Relaxed crystal structures

ZnInAlO4 (R3m), relaxed in r2SCAN:
{"group": "R3m", "cell": {"a": 3.254, "c": 25.6}, "sites": [["In", "3a", 0, 0, 0], ["Zn", "3a", 0, 0, 0.2139], ["Al", "3a", 0, 0, 0.7827], ["O", "3a", 0, 0, 0.2907], ["O", "3a", 0, 0, 0.7095], ["O", "3a", 0, 0, 0.116], ["O", "3a", 0, 0, 0.8562]]}

Ag2InAlO4 (P2/m), relaxed in r2SCAN:
{"group": "P2/m", "cell": {"a": 5.393, "b": 3.066, "c": 6.464, "beta": 106.52}, "sites": [["In", "1a", 0, 0, 0], ["Al", "1e", 0.5, 0.5, 0], ["Ag", "1g", 0.5, 0, 0.5], ["Ag", "1f", 0, 0.5, 0.5], ["O", "2m", 0.4135, 0, 0.1616], ["O", "2n", 0.8539, 0.5, 0.1641]]}
